Relaxed structures: P63/mmc Ta2AlC(0001) on P-4m2 HgCdTe2(100) [zincblende (110)]

15 cells of Ta2AlC(0001) on 4 of HgCdTe2(100), with [11-20] along [010]; the film is strained by +0.1% and −1.3% in the plane and +0.9% along its normal. The learned potential PET-MAD placed the film on the substrate, for up to three pairs of terminations. DFT then relaxed up to 6 Å on each side of the interface, with the rest of the substrate held and the rest of the film rigid, and the same atoms of each slab alone.

The interface (30 Al, 30 C, 20 Cd, 20 Hg, 60 Ta and 40 Te atoms), relaxed in r2SCAN+rVV10:
200
Lattice="-9.2178 0 0 -4.6089 -13.1103 0 0 0 50.4" pbc="T T F"
Te -9.214 -11.6 7.519
Te -4.606 -11.6 7.519
Te -9.215 -5.045 7.519
Te -4.606 -5.045 7.519
Cd -11.519 -10.264 8.339
Cd -6.91 -10.264 8.339
Cd -6.91 -3.709 8.339
Cd -2.301 -3.709 8.339
Hg -9.215 -12.99 9.942
Hg -4.606 -12.99 9.942
Hg -9.215 -6.435 9.942
Hg -4.606 -6.435 9.942
Te -11.521 -8.135 10.11
Te -6.912 -8.135 10.11
Te -6.912 -1.58 10.11
Te -2.304 -1.58 10.11
Te -9.218 -11.464 12.364
Te -4.609 -11.464 12.364
Cd -11.522 -9.833 12.364
Cd -6.913 -9.833 12.364
Te -9.218 -4.909 12.364
Te -4.609 -4.909 12.364
Cd -6.913 -3.278 12.364
Cd -2.304 -3.278 12.364
Te -11.522 -8.201 14.669
Te -6.913 -8.201 14.669
Hg -9.218 -6.555 14.669
Hg -4.609 -6.555 14.669
Te -6.913 -1.646 14.669
Te -2.304 -1.646 14.669
Hg -4.609 0 14.669
Hg 0 0 14.669
Te -9.218 -11.464 16.973
Te -4.609 -11.464 16.973
Cd -11.522 -9.833 16.973
Cd -6.913 -9.833 16.973
Te -9.218 -4.909 16.973
Te -4.609 -4.909 16.973
Cd -6.913 -3.278 16.973
Cd -2.304 -3.278 16.973
Te -11.522 -8.201 19.278
Te -6.913 -8.201 19.278
Hg -9.218 -6.555 19.278
Hg -4.609 -6.555 19.278
Te -6.913 -1.646 19.278
Te -2.304 -1.646 19.278
Hg -4.609 0 19.278
Hg 0 0 19.278
Te -9.218 -11.464 21.582
Te -4.609 -11.464 21.582
Cd -11.522 -9.833 21.582
Cd -6.913 -9.833 21.582
Te -9.218 -4.909 21.582
Te -4.609 -4.909 21.582
Cd -6.913 -3.278 21.582
Cd -2.304 -3.278 21.582
Te -11.522 -8.201 23.887
Te -6.913 -8.201 23.887
Hg -9.218 -6.555 23.887
Hg -4.609 -6.555 23.887
Te -6.913 -1.646 23.887
Te -2.304 -1.646 23.887
Hg -4.609 0 23.887
Hg 0 0 23.887
Cd -6.975 -3.462 26.026
Cd -6.806 -9.902 26.109
Cd -11.305 -9.838 26.115
Te -9.097 -11.546 26.162
Te -4.429 -11.414 26.165
Te -9.393 -4.874 26.2
Te -4.581 -4.905 26.238
Cd -2.39 -3.064 26.419
Hg -13.455 -12.334 28.768
Hg -9.78 -12.277 28.763
Hg -8.555 -5.535 28.78
Hg -5.539 -5.54 28.807
Te -7.104 -2.127 28.785
Te -2.45 -1.264 28.833
Te -6.783 -9.098 28.891
Te -10.529 -8.877 28.857
Ta -8.655 -8.136 31.009
Ta -7.101 -0.248 30.984
Ta -10.201 -10.725 31.089
Ta -7.121 -10.734 31.123
Ta -4.04 -10.743 31.149
Ta -11.765 -8.081 31.149
Ta -5.535 -8.1 31.132
Ta -7.123 -5.476 31.131
Ta -8.643 -2.891 31.056
Ta -5.572 -2.89 31.075
Ta -2.501 -2.898 31.137
Ta -4.016 -0.237 31.111
Ta -0.966 -0.234 31.099
Ta -10.214 -5.458 31.167
Ta -4.008 -5.473 31.186
C -13.238 -12.497 32.318
C -10.19 -12.503 32.308
C -7.106 -12.506 32.346
C -11.72 -9.86 32.345
C -8.654 -9.858 32.318
C -5.586 -9.863 32.339
C -10.184 -7.254 32.33
C -7.116 -7.255 32.311
C -7.111 -2.009 32.287
C -4.034 -2.002 32.323
C -0.961 -1.998 32.315
C -4.049 -7.224 32.413
C -8.654 -4.625 32.356
C -5.574 -4.62 32.358
C -2.494 -4.628 32.42
Ta -11.707 -11.64 33.591
Ta -8.655 -11.633 33.596
Ta -5.572 -11.636 33.606
Ta -10.176 -9.005 33.607
Ta -7.123 -9.011 33.602
Ta -4.04 -9.007 33.625
Ta -8.648 -6.406 33.603
Ta -5.588 -6.377 33.63
Ta -2.494 -6.385 33.65
Ta -7.112 -3.756 33.605
Ta -10.17 -3.745 33.622
Ta -4.04 -3.744 33.63
Ta -8.639 -1.136 33.574
Ta -5.575 -1.146 33.577
Ta -2.494 -1.142 33.621
Al -10.185 -10.757 35.849
Al -7.112 -10.757 35.849
Al -4.04 -10.757 35.849
Al -11.721 -8.135 35.849
Al -8.649 -8.135 35.849
Al -5.576 -8.135 35.849
Al -10.185 -5.513 35.849
Al -7.112 -5.513 35.849
Al -4.04 -5.513 35.849
Al -8.649 -2.891 35.849
Al -5.576 -2.891 35.849
Al -2.503 -2.891 35.849
Al -7.112 -0.269 35.849
Al -4.04 -0.269 35.849
Al -0.967 -0.269 35.849
Ta -11.72 -11.627 38.087
Ta -8.648 -11.627 38.087
Ta -5.575 -11.627 38.087
Ta -10.184 -9.005 38.087
Ta -7.112 -9.005 38.087
Ta -4.039 -9.005 38.087
Ta -8.648 -6.383 38.087
Ta -5.575 -6.383 38.087
Ta -2.503 -6.383 38.087
Ta -10.184 -3.76 38.087
Ta -7.112 -3.76 38.087
Ta -4.039 -3.76 38.087
Ta -8.648 -1.139 38.087
Ta -5.575 -1.139 38.087
Ta -2.503 -1.139 38.087
C -13.256 -12.499 39.363
C -10.183 -12.499 39.363
C -7.111 -12.499 39.363
C -11.72 -9.877 39.363
C -8.647 -9.877 39.363
C -5.574 -9.877 39.363
C -10.183 -7.255 39.363
C -7.111 -7.255 39.363
C -4.038 -7.255 39.363
C -8.647 -4.633 39.363
C -5.574 -4.633 39.363
C -2.502 -4.633 39.363
C -7.111 -2.01 39.363
C -4.038 -2.01 39.363
C -0.965 -2.01 39.363
Ta -10.184 -10.746 40.622
Ta -7.111 -10.746 40.622
Ta -4.039 -10.746 40.622
Ta -11.72 -8.123 40.622
Ta -8.648 -8.123 40.622
Ta -5.575 -8.123 40.622
Ta -10.184 -5.502 40.622
Ta -7.111 -5.502 40.622
Ta -4.039 -5.502 40.622
Ta -8.648 -2.879 40.622
Ta -5.575 -2.879 40.622
Ta -2.502 -2.879 40.622
Ta -7.111 -0.257 40.622
Ta -4.039 -0.257 40.622
Ta -0.966 -0.257 40.622
Al -11.72 -11.616 42.853
Al -8.648 -11.616 42.853
Al -5.575 -11.616 42.853
Al -10.184 -8.994 42.853
Al -7.111 -8.994 42.853
Al -4.039 -8.994 42.853
Al -8.648 -6.372 42.853
Al -5.575 -6.372 42.853
Al -2.502 -6.372 42.853
Al -10.184 -3.75 42.853
Al -7.111 -3.75 42.853
Al -4.039 -3.75 42.853
Al -8.648 -1.128 42.853
Al -5.575 -1.128 42.853
Al -2.502 -1.128 42.853

The strained slab of P63/mmc Ta2AlC(0001) alone (30 Al, 30 C and 60 Ta atoms), relaxed in r2SCAN+rVV10:
120
Lattice="-9.2178 0 0 -4.6089 -13.1103 0 0 0 25.6" pbc="T T F"
Ta -10.175 -10.697 6.951
Ta -7.102 -10.697 6.951
Ta -4.03 -10.697 6.951
Ta -11.711 -8.075 6.951
Ta -8.639 -8.075 6.951
Ta -5.566 -8.075 6.951
Ta -10.175 -5.453 6.951
Ta -7.102 -5.453 6.951
Ta -4.03 -5.453 6.951
Ta -8.639 -2.831 6.951
Ta -5.566 -2.831 6.951
Ta -2.494 -2.831 6.951
Ta -7.102 -0.209 6.951
Ta -4.03 -0.209 6.951
Ta -0.957 -0.209 6.951
C -13.254 -12.46 8.169
C -10.181 -12.46 8.169
C -7.109 -12.46 8.169
C -11.717 -9.838 8.169
C -8.645 -9.838 8.169
C -5.572 -9.838 8.169
C -10.181 -7.216 8.169
C -7.109 -7.216 8.169
C -4.036 -7.216 8.17
C -8.645 -4.594 8.169
C -5.572 -4.594 8.169
C -2.5 -4.594 8.17
C -7.109 -1.972 8.169
C -4.036 -1.972 8.169
C -0.963 -1.972 8.169
Ta -11.721 -11.598 9.444
Ta -8.649 -11.598 9.444
Ta -5.576 -11.598 9.444
Ta -10.185 -8.976 9.444
Ta -7.113 -8.976 9.444
Ta -4.04 -8.976 9.444
Ta -8.649 -6.354 9.444
Ta -5.576 -6.354 9.444
Ta -2.504 -6.354 9.444
Ta -10.185 -3.731 9.444
Ta -7.113 -3.731 9.444
Ta -4.04 -3.731 9.444
Ta -8.649 -1.109 9.444
Ta -5.576 -1.109 9.444
Ta -2.504 -1.109 9.444
Al -10.183 -10.724 11.688
Al -7.11 -10.724 11.688
Al -4.038 -10.724 11.688
Al -11.719 -8.102 11.688
Al -8.647 -8.102 11.688
Al -5.574 -8.102 11.688
Al -10.183 -5.48 11.688
Al -7.11 -5.48 11.688
Al -4.038 -5.48 11.688
Al -8.647 -2.858 11.688
Al -5.574 -2.858 11.688
Al -2.501 -2.858 11.688
Al -7.11 -0.236 11.688
Al -4.038 -0.236 11.688
Al -0.965 -0.236 11.688
Ta -11.718 -11.594 13.926
Ta -8.646 -11.594 13.926
Ta -5.573 -11.594 13.926
Ta -10.182 -8.972 13.926
Ta -7.109 -8.972 13.926
Ta -4.037 -8.972 13.926
Ta -8.646 -6.35 13.926
Ta -5.573 -6.35 13.926
Ta -2.501 -6.35 13.926
Ta -10.182 -3.728 13.926
Ta -7.109 -3.728 13.926
Ta -4.037 -3.728 13.926
Ta -8.646 -1.106 13.926
Ta -5.573 -1.106 13.926
Ta -2.501 -1.106 13.926
C -13.254 -12.466 15.202
C -10.181 -12.466 15.202
C -7.109 -12.466 15.202
C -11.717 -9.844 15.202
C -8.645 -9.844 15.202
C -5.572 -9.844 15.202
C -10.181 -7.222 15.202
C -7.109 -7.222 15.202
C -4.036 -7.222 15.202
C -8.645 -4.6 15.202
C -5.572 -4.6 15.202
C -2.5 -4.6 15.202
C -7.109 -1.978 15.202
C -4.036 -1.978 15.202
C -0.963 -1.978 15.202
Ta -10.182 -10.713 16.461
Ta -7.109 -10.713 16.461
Ta -4.037 -10.713 16.461
Ta -11.718 -8.091 16.461
Ta -8.646 -8.091 16.461
Ta -5.573 -8.091 16.461
Ta -10.182 -5.469 16.461
Ta -7.109 -5.469 16.461
Ta -4.037 -5.469 16.461
Ta -8.646 -2.847 16.461
Ta -5.573 -2.847 16.461
Ta -2.5 -2.847 16.461
Ta -7.109 -0.225 16.461
Ta -4.037 -0.225 16.461
Ta -0.964 -0.225 16.461
Al -11.718 -11.584 18.692
Al -8.646 -11.584 18.692
Al -5.573 -11.584 18.692
Al -10.182 -8.962 18.692
Al -7.109 -8.962 18.692
Al -4.037 -8.962 18.692
Al -8.646 -6.34 18.692
Al -5.573 -6.34 18.692
Al -2.5 -6.34 18.692
Al -10.182 -3.718 18.692
Al -7.109 -3.718 18.692
Al -4.037 -3.718 18.692
Al -8.646 -1.095 18.692
Al -5.573 -1.095 18.692
Al -2.5 -1.095 18.692

The interface (30 Al, 30 C, 20 Cd, 20 Hg, 60 Ta and 40 Te atoms), relaxed in r2SCAN+rVV10:
200
Lattice="-9.2178 0 0 -4.6089 -13.1103 0 0 0 50.4" pbc="T T F"
Te -11.525 -8.332 7.476
Te -6.916 -8.332 7.476
Te -6.916 -1.777 7.476
Te -2.307 -1.777 7.476
Hg -9.219 -7.005 8.275
Hg -4.61 -7.005 8.275
Hg -9.219 -0.45 8.275
Hg -4.61 -0.45 8.275
Cd -11.52 -9.752 9.917
Cd -6.911 -9.752 9.917
Cd -6.911 -3.197 9.917
Cd -2.302 -3.197 9.917
Te -9.216 -11.406 10.018
Te -4.607 -11.406 10.018
Te -9.216 -4.851 10.018
Te -4.607 -4.851 10.018
Te -11.522 -8.201 12.299
Te -6.913 -8.201 12.299
Hg -9.218 -6.555 12.299
Hg -4.609 -6.555 12.299
Te -6.913 -1.646 12.299
Te -2.304 -1.646 12.299
Hg -4.609 0 12.299
Hg 0 0 12.299
Te -9.218 -11.464 14.603
Te -4.609 -11.464 14.603
Cd -11.522 -9.833 14.603
Cd -6.913 -9.833 14.603
Te -9.218 -4.909 14.603
Te -4.609 -4.909 14.603
Cd -6.913 -3.278 14.603
Cd -2.304 -3.278 14.603
Te -11.522 -8.201 16.908
Te -6.913 -8.201 16.908
Hg -9.218 -6.555 16.908
Hg -4.609 -6.555 16.908
Te -6.913 -1.646 16.908
Te -2.304 -1.646 16.908
Hg -4.609 0 16.908
Hg 0 0 16.908
Te -9.218 -11.464 19.212
Te -4.609 -11.464 19.212
Cd -11.522 -9.833 19.212
Cd -6.913 -9.833 19.212
Te -9.218 -4.909 19.212
Te -4.609 -4.909 19.212
Cd -6.913 -3.278 19.212
Cd -2.304 -3.278 19.212
Te -11.522 -8.201 21.517
Te -6.913 -8.201 21.517
Hg -9.218 -6.555 21.517
Hg -4.609 -6.555 21.517
Te -6.913 -1.646 21.517
Te -2.304 -1.646 21.517
Hg -4.609 0 21.517
Hg 0 0 21.517
Te -9.218 -11.464 23.821
Te -4.609 -11.464 23.821
Cd -11.522 -9.833 23.821
Cd -6.913 -9.833 23.821
Te -9.218 -4.909 23.821
Te -4.609 -4.909 23.821
Cd -6.913 -3.278 23.821
Cd -2.304 -3.278 23.821
Hg -4.602 -6.985 25.744
Hg -4.589 -0.391 25.685
Hg -4.588 -13.03 26.114
Te -6.965 -1.738 26.123
Te -2.219 -1.741 26.126
Te -11.433 -8.316 26.262
Te -6.989 -8.317 26.26
Hg -9.209 -6.322 26.443
Cd -6.48 -2.572 28.73
Cd -2.72 -2.58 28.731
Cd -12.239 -9.312 28.783
Cd -6.181 -9.303 28.783
Te -4.593 -5.456 28.833
Te -9.2 -12.943 28.892
Te -4.594 -12.332 28.904
Te -9.202 -4.483 28.911
Ta -4.595 -3.524 31.045
Ta -12.27 -11.335 31.134
Ta -9.202 -11.306 31.112
Ta -6.142 -11.337 31.131
Ta -3.043 -6.152 31.104
Ta -6.146 -6.148 31.102
Ta -9.207 -0.86 31.146
Ta -6.109 -0.892 31.115
Ta -3.082 -0.892 31.113
Ta -10.732 -8.727 31.201
Ta -7.681 -8.73 31.209
Ta -4.6 -8.7 31.168
Ta -9.209 -6.151 31.183
Ta -7.66 -3.491 31.163
Ta -1.531 -3.489 31.166
C -4.595 -5.269 32.33
C -7.664 -0.006 32.345
C -1.526 -0.007 32.347
C -10.738 -10.498 32.394
C -7.668 -10.497 32.397
C -4.594 -10.505 32.353
C -9.204 -7.892 32.444
C -6.138 -7.874 32.406
C -3.054 -7.875 32.404
C -10.736 -5.259 32.373
C -7.672 -5.257 32.37
C -9.202 -2.645 32.373
C -6.108 -2.642 32.363
C -3.078 -2.642 32.366
C -4.592 -0.003 32.352
Ta -10.739 -12.264 33.629
Ta -7.665 -12.267 33.632
Ta -4.593 -12.272 33.639
Ta -4.594 -7.013 33.646
Ta -6.127 -4.397 33.624
Ta -3.059 -4.399 33.627
Ta -7.659 -1.776 33.634
Ta -4.589 -1.784 33.633
Ta -1.522 -1.776 33.641
Ta -9.203 -9.651 33.68
Ta -6.126 -9.651 33.656
Ta -12.277 -9.646 33.655
Ta -10.74 -7.011 33.669
Ta -7.664 -7.011 33.667
Ta -9.199 -4.399 33.662
Al -12.276 -11.393 35.889
Al -9.204 -11.393 35.889
Al -6.131 -11.393 35.889
Al -10.74 -8.771 35.889
Al -7.667 -8.771 35.889
Al -4.595 -8.771 35.889
Al -9.204 -6.149 35.889
Al -6.131 -6.149 35.889
Al -3.058 -6.149 35.889
Al -7.667 -3.527 35.889
Al -4.595 -3.527 35.889
Al -1.522 -3.527 35.889
Al -9.204 -0.905 35.889
Al -6.131 -0.905 35.889
Al -3.058 -0.905 35.889
Ta -10.739 -12.263 38.127
Ta -7.666 -12.263 38.127
Ta -4.594 -12.263 38.127
Ta -12.275 -9.641 38.127
Ta -9.203 -9.641 38.127
Ta -6.13 -9.641 38.127
Ta -10.739 -7.019 38.127
Ta -7.666 -7.019 38.127
Ta -4.594 -7.019 38.127
Ta -9.203 -4.396 38.127
Ta -6.13 -4.396 38.127
Ta -3.058 -4.396 38.127
Ta -7.666 -1.774 38.127
Ta -4.594 -1.774 38.127
Ta -1.521 -1.774 38.127
C -10.738 -10.513 39.403
C -7.665 -10.513 39.403
C -4.593 -10.513 39.403
C -9.202 -7.891 39.403
C -6.129 -7.891 39.403
C -3.057 -7.891 39.403
C -10.738 -5.268 39.403
C -7.665 -5.268 39.403
C -4.593 -5.268 39.403
C -9.202 -2.646 39.403
C -6.129 -2.646 39.403
C -3.057 -2.646 39.403
C -7.665 -0.024 39.403
C -4.593 -0.024 39.403
C -1.52 -0.024 39.403
Ta -12.275 -11.382 40.662
Ta -9.203 -11.382 40.662
Ta -6.13 -11.382 40.662
Ta -10.739 -8.759 40.662
Ta -7.666 -8.759 40.662
Ta -4.594 -8.759 40.662
Ta -9.203 -6.137 40.662
Ta -6.13 -6.137 40.662
Ta -3.057 -6.137 40.662
Ta -7.666 -3.515 40.662
Ta -4.594 -3.515 40.662
Ta -1.521 -3.515 40.662
Ta -9.203 -0.893 40.662
Ta -6.13 -0.893 40.662
Ta -3.057 -0.893 40.662
Al -10.739 -12.252 42.893
Al -7.666 -12.252 42.893
Al -4.594 -12.252 42.893
Al -12.275 -9.63 42.893
Al -9.203 -9.63 42.893
Al -6.13 -9.63 42.893
Al -10.739 -7.008 42.893
Al -7.666 -7.008 42.893
Al -4.594 -7.008 42.893
Al -9.203 -4.386 42.893
Al -6.13 -4.386 42.893
Al -3.057 -4.386 42.893
Al -7.666 -1.764 42.893
Al -4.594 -1.764 42.893
Al -1.521 -1.764 42.893

The interface (30 Al, 30 C, 20 Cd, 20 Hg, 60 Ta and 40 Te atoms), relaxed in r2SCAN+rVV10:
200
Lattice="-9.2178 0 0 -4.6089 -13.1103 0 0 0 50.4" pbc="T T F"
Te -9.214 -11.6 7.548
Te -4.606 -11.6 7.548
Te -9.215 -5.045 7.548
Te -4.606 -5.045 7.548
Cd -11.519 -10.264 8.369
Cd -6.91 -10.264 8.369
Cd -6.91 -3.709 8.369
Cd -2.301 -3.709 8.369
Hg -9.215 -12.99 9.972
Hg -4.606 -12.99 9.972
Hg -9.215 -6.435 9.972
Hg -4.606 -6.435 9.972
Te -11.521 -8.135 10.14
Te -6.912 -8.135 10.14
Te -6.912 -1.58 10.14
Te -2.304 -1.58 10.14
Te -9.218 -11.464 12.394
Te -4.609 -11.464 12.394
Cd -11.522 -9.833 12.394
Cd -6.913 -9.833 12.394
Te -9.218 -4.909 12.394
Te -4.609 -4.909 12.394
Cd -6.913 -3.278 12.394
Cd -2.304 -3.278 12.394
Te -11.522 -8.201 14.698
Te -6.913 -8.201 14.698
Hg -9.218 -6.555 14.698
Hg -4.609 -6.555 14.698
Te -6.913 -1.646 14.698
Te -2.304 -1.646 14.698
Hg -4.609 0 14.698
Hg 0 0 14.698
Te -9.218 -11.464 17.003
Te -4.609 -11.464 17.003
Cd -11.522 -9.833 17.003
Cd -6.913 -9.833 17.003
Te -9.218 -4.909 17.003
Te -4.609 -4.909 17.003
Cd -6.913 -3.278 17.003
Cd -2.304 -3.278 17.003
Te -11.522 -8.201 19.307
Te -6.913 -8.201 19.307
Hg -9.218 -6.555 19.307
Hg -4.609 -6.555 19.307
Te -6.913 -1.646 19.307
Te -2.304 -1.646 19.307
Hg -4.609 0 19.307
Hg 0 0 19.307
Te -9.218 -11.464 21.612
Te -4.609 -11.464 21.612
Cd -11.522 -9.833 21.612
Cd -6.913 -9.833 21.612
Te -9.218 -4.909 21.612
Te -4.609 -4.909 21.612
Cd -6.913 -3.278 21.612
Cd -2.304 -3.278 21.612
Te -11.522 -8.201 23.916
Te -6.913 -8.201 23.916
Hg -9.218 -6.555 23.916
Hg -4.609 -6.555 23.916
Te -6.913 -1.646 23.916
Te -2.304 -1.646 23.916
Hg -4.609 0 23.916
Hg 0 0 23.916
Te -9.2 -11.422 26.163
Te -4.625 -11.429 26.165
Cd -11.524 -9.84 26.179
Cd -6.91 -9.786 26.198
Te -9.141 -4.953 26.238
Te -4.64 -4.946 26.231
Cd -2.274 -3.43 26.158
Cd -6.892 -3.235 26.246
Te -2.333 -1.871 28.475
Hg -8.701 -12.384 28.723
Hg -5.096 -12.447 28.71
Te -6.883 -8.636 28.905
Hg -8.431 -5.422 28.949
Hg -5.329 -5.42 28.945
Te -6.886 -1.68 28.949
Te -11.499 -9.298 29.081
Al -6.878 -10.241 31.126
Al -8.395 -7.619 31.126
Al -5.365 -7.616 31.13
Al -9.981 -5.052 31.064
Al -3.782 -5.056 31.068
Al -6.879 -5.048 31.113
Al -8.395 -2.385 31.141
Al -5.368 -2.38 31.143
Al -2.273 -2.427 31.061
Al -11.491 -12.922 31.228
Al -8.457 -12.8 31.178
Al -5.302 -12.804 31.176
Al -10 -10.251 31.193
Al -3.762 -10.247 31.198
Al -11.492 -7.615 31.196
Ta -13.017 -11.986 33.346
Ta -9.966 -11.986 33.346
Ta -6.886 -11.984 33.303
Ta -8.423 -9.369 33.29
Ta -5.341 -9.37 33.293
Ta -6.881 -6.752 33.275
Ta -9.952 -6.745 33.31
Ta -3.811 -6.747 33.313
Ta -8.423 -4.13 33.287
Ta -5.338 -4.13 33.287
Ta -2.273 -4.129 33.286
Ta -6.884 -1.511 33.348
Ta -3.81 -1.499 33.262
Ta -0.74 -1.501 33.26
Ta -11.489 -9.365 33.379
C -9.955 -3.265 34.55
C -11.489 -11.135 34.619
C -8.414 -11.13 34.583
C -5.347 -11.129 34.582
C -9.942 -8.506 34.59
C -6.881 -8.516 34.564
C -3.819 -8.507 34.592
C -8.415 -5.891 34.563
C -5.346 -5.89 34.564
C -2.272 -5.887 34.572
C -6.88 -3.282 34.567
C -3.807 -3.265 34.55
C -8.43 -0.649 34.579
C -5.334 -0.649 34.579
C -2.272 -0.648 34.551
Ta -8.407 -12.906 35.831
Ta -5.348 -12.906 35.831
Ta -6.876 -10.272 35.839
Ta -11.486 -7.643 35.85
Ta -8.408 -7.649 35.838
Ta -5.348 -7.649 35.837
Ta -9.949 -5.031 35.831
Ta -6.878 -5.037 35.827
Ta -3.805 -5.03 35.831
Ta -8.421 -2.421 35.83
Ta -5.334 -2.421 35.83
Ta -2.268 -2.415 35.812
Ta -11.486 -12.904 35.851
Ta -9.939 -10.269 35.856
Ta -3.814 -10.268 35.856
Al -13.025 -12.027 38.073
Al -9.953 -12.027 38.073
Al -6.88 -12.027 38.073
Al -11.489 -9.405 38.073
Al -8.416 -9.405 38.073
Al -5.344 -9.405 38.073
Al -9.953 -6.783 38.073
Al -6.88 -6.783 38.073
Al -3.807 -6.783 38.073
Al -8.416 -4.161 38.073
Al -5.344 -4.161 38.073
Al -2.271 -4.161 38.073
Al -6.88 -1.539 38.073
Al -3.807 -1.539 38.073
Al -0.735 -1.539 38.073
Ta -11.487 -12.896 40.288
Ta -8.414 -12.896 40.288
Ta -5.342 -12.896 40.288
Ta -9.951 -10.274 40.288
Ta -6.878 -10.274 40.288
Ta -3.805 -10.274 40.288
Ta -11.487 -7.652 40.288
Ta -8.414 -7.652 40.288
Ta -5.342 -7.652 40.288
Ta -9.951 -5.03 40.288
Ta -6.878 -5.03 40.288
Ta -3.805 -5.03 40.288
Ta -8.414 -2.408 40.288
Ta -5.342 -2.408 40.288
Ta -2.269 -2.408 40.288
C -11.487 -11.144 41.565
C -8.414 -11.144 41.565
C -5.342 -11.144 41.565
C -9.951 -8.522 41.565
C -6.878 -8.522 41.565
C -3.805 -8.522 41.565
C -8.414 -5.9 41.565
C -5.342 -5.9 41.565
C -2.269 -5.9 41.565
C -9.951 -3.278 41.565
C -6.878 -3.278 41.565
C -3.805 -3.278 41.565
C -8.414 -0.656 41.565
C -5.342 -0.656 41.565
C -2.269 -0.656 41.565
Ta -13.027 -12.017 42.85
Ta -9.954 -12.017 42.85
Ta -6.882 -12.017 42.85
Ta -11.491 -9.395 42.85
Ta -8.418 -9.395 42.85
Ta -5.345 -9.395 42.85
Ta -9.954 -6.773 42.85
Ta -6.882 -6.773 42.85
Ta -3.809 -6.773 42.85
Ta -8.418 -4.151 42.85
Ta -5.345 -4.151 42.85
Ta -2.273 -4.151 42.85
Ta -6.882 -1.529 42.85
Ta -3.809 -1.529 42.85
Ta -0.736 -1.529 42.85

The strained slab of P63/mmc Ta2AlC(0001) alone (30 Al, 30 C and 60 Ta atoms), relaxed in r2SCAN+rVV10:
120
Lattice="-9.2178 0 0 -4.6089 -13.1103 0 0 0 25.6" pbc="T T F"
Al -11.483 -12.883 6.914
Al -8.411 -12.883 6.914
Al -5.338 -12.883 6.914
Al -9.947 -10.261 6.914
Al -6.874 -10.261 6.914
Al -3.802 -10.261 6.914
Al -11.483 -7.639 6.914
Al -8.411 -7.639 6.914
Al -5.338 -7.639 6.914
Al -9.947 -5.017 6.914
Al -6.875 -5.017 6.914
Al -3.802 -5.017 6.914
Al -8.411 -2.395 6.914
Al -5.338 -2.395 6.914
Al -2.266 -2.395 6.914
Ta -13.023 -12.005 9.155
Ta -9.95 -12.005 9.155
Ta -6.878 -12.005 9.156
Ta -11.487 -9.383 9.155
Ta -8.414 -9.383 9.156
Ta -5.341 -9.383 9.156
Ta -9.95 -6.761 9.155
Ta -6.878 -6.761 9.156
Ta -3.805 -6.761 9.156
Ta -8.414 -4.139 9.156
Ta -5.341 -4.139 9.155
Ta -2.269 -4.139 9.155
Ta -6.878 -1.516 9.155
Ta -3.805 -1.517 9.156
Ta -0.733 -1.516 9.155
C -11.487 -11.144 10.414
C -8.414 -11.144 10.414
C -5.342 -11.144 10.414
C -9.951 -8.522 10.414
C -6.878 -8.522 10.414
C -3.805 -8.522 10.414
C -8.414 -5.9 10.414
C -5.342 -5.9 10.414
C -2.269 -5.9 10.414
C -9.951 -3.278 10.414
C -6.878 -3.278 10.414
C -3.805 -3.278 10.414
C -8.414 -0.656 10.414
C -5.342 -0.656 10.414
C -2.269 -0.656 10.414
Ta -11.485 -12.906 11.681
Ta -8.413 -12.906 11.681
Ta -5.34 -12.906 11.681
Ta -9.949 -10.284 11.681
Ta -6.876 -10.284 11.681
Ta -3.804 -10.284 11.681
Ta -11.485 -7.662 11.681
Ta -8.413 -7.662 11.681
Ta -5.34 -7.662 11.681
Ta -9.949 -5.04 11.681
Ta -6.876 -5.04 11.681
Ta -3.804 -5.04 11.681
Ta -8.413 -2.418 11.681
Ta -5.34 -2.418 11.681
Ta -2.267 -2.418 11.681
Al -13.024 -12.034 13.915
Al -9.952 -12.034 13.915
Al -6.879 -12.034 13.915
Al -11.488 -9.412 13.915
Al -8.415 -9.412 13.915
Al -5.343 -9.412 13.915
Al -9.952 -6.789 13.915
Al -6.879 -6.789 13.915
Al -3.806 -6.789 13.915
Al -8.415 -4.167 13.915
Al -5.343 -4.167 13.915
Al -2.27 -4.167 13.915
Al -6.879 -1.545 13.915
Al -3.806 -1.545 13.915
Al -0.734 -1.545 13.915
Ta -11.486 -12.902 16.13
Ta -8.413 -12.902 16.13
Ta -5.341 -12.902 16.13
Ta -9.95 -10.28 16.13
Ta -6.877 -10.28 16.13
Ta -3.804 -10.28 16.13
Ta -11.486 -7.658 16.13
Ta -8.413 -7.658 16.13
Ta -5.341 -7.658 16.13
Ta -9.95 -5.036 16.13
Ta -6.877 -5.036 16.13
Ta -3.804 -5.036 16.13
Ta -8.413 -2.414 16.13
Ta -5.341 -2.414 16.13
Ta -2.268 -2.414 16.13
C -11.486 -11.15 17.407
C -8.413 -11.15 17.407
C -5.341 -11.15 17.407
C -9.95 -8.528 17.407
C -6.877 -8.528 17.407
C -3.804 -8.528 17.407
C -8.413 -5.906 17.407
C -5.341 -5.906 17.407
C -2.268 -5.906 17.407
C -9.95 -3.284 17.407
C -6.877 -3.284 17.407
C -3.804 -3.284 17.407
C -8.413 -0.662 17.407
C -5.341 -0.662 17.407
C -2.268 -0.662 17.407
Ta -13.026 -12.023 18.692
Ta -9.953 -12.023 18.692
Ta -6.881 -12.023 18.692
Ta -11.489 -9.401 18.692
Ta -8.417 -9.401 18.692
Ta -5.344 -9.401 18.692
Ta -9.953 -6.779 18.692
Ta -6.881 -6.779 18.692
Ta -3.808 -6.779 18.692
Ta -8.417 -4.157 18.692
Ta -5.344 -4.157 18.692
Ta -2.272 -4.157 18.692
Ta -6.881 -1.535 18.692
Ta -3.808 -1.535 18.692
Ta -0.735 -1.535 18.692
